Relaxed crystal structures

Pr3Ga5O12 (Ia-3d), relaxed in PBEsol:
{"group": "Ia-3d", "cell": {"a": 12.566}, "sites": [["Pr", "24c", 0.125, 0, 0.25], ["Ga", "16a", 0, 0, 0], ["Ga", "24d", 0.375, 0, 0.25], ["O", "96h", -0.0305, 0.0521, 0.1481]]}

Pr2Hf2O7 (Fd-3m), relaxed in r2SCAN:
{"group": "Fd-3m", "origin": 2, "cell": {"a": 10.715}, "sites": [["Pr", "16d", 0.5, 0.5, 0.5], ["Hf", "16c", 0, 0, 0], ["O", "48f", 0.3314, 0.125, 0.125], ["O", "8b", 0.375, 0.375, 0.375]]}

Pr3Al5O12 (Ia-3d), relaxed in r2SCAN:
{"group": "Ia-3d", "cell": {"a": 12.317}, "sites": [["Pr", "24c", 0.125, 0, 0.25], ["Al", "16a", 0, 0, 0], ["Al", "24d", 0.375, 0, 0.25], ["O", "96h", -0.034, 0.0462, 0.1472]]}

PrAlO3 (Pm-3m), relaxed in r2SCAN:
{"group": "Pm-3m", "cell": {"a": 3.761}, "sites": [["Pr", "1a", 0, 0, 0], ["Al", "1b", 0.5, 0.5, 0.5], ["O", "3c", 0, 0.5, 0.5]]}

Pr3Ga5O12 (Pm), relaxed in r2SCAN:
{"group": "Pm", "cell": {"a": 5.639, "b": 7.779, "c": 5.354, "beta": 96.06}, "sites": [["Ga", "1a", 0, 0, 0.02], ["Pr", "1a", 0.5498, 0, 0.5283], ["Pr", "1b", 0.8963, 0.5, 0.0205], ["Pr", "1b", 0.4351, 0.5, 0.4966], ["Ga", "2c", -0.0063, 0.2423, 0.5086], ["Ga", "2c", 0.4183, 0.2505, 0.0283], ["O", "1a", 0.3499, 0, 0.0783], ["O", "1a", 0.962, 0, 0.3673], ["O", "1b", 0.4756, 0.5, 0.9466], ["O", "1b", -0.0376, 0.5, 0.5883], ["O", "2c", 0.316, 0.223, 0.6872], ["O", "2c", 0.8453, 0.1761, 0.812], ["O", "2c", 0.6693, 0.2745, 0.2975], ["O", "2c", 0.1701, 0.31, 0.2254]]}

Pr3Ga5O12 (Pmc21), relaxed in r2SCAN:
{"group": "Pmc2_1", "cell": {"a": 15.482, "b": 5.381, "c": 5.436}, "sites": [["Ga", "2a", 0, 0.7744, 0.07], ["Ga", "4c", 0.117, 0.2473, 1.0497], ["Ga", "4c", 0.3725, 0.2517, 0.0466], ["Pr", "4c", 0.2464, 0.7649, 1.0102], ["Pr", "2b", 0.5, 0.7415, 0.0798], ["O", "2a", 0, 0.8771, 0.4591], ["O", "4c", 0.0903, 0.5851, 0.9245], ["O", "4c", 0.1461, 0.0339, 0.7631], ["O", "4c", 0.2421, 0.6698, 0.5606], ["O", "4c", 0.3535, 0.0313, 0.7652], ["O", "4c", 0.393, 0.531, 0.8283], ["O", "2b", 0.5, 0.82, 0.5361]]}
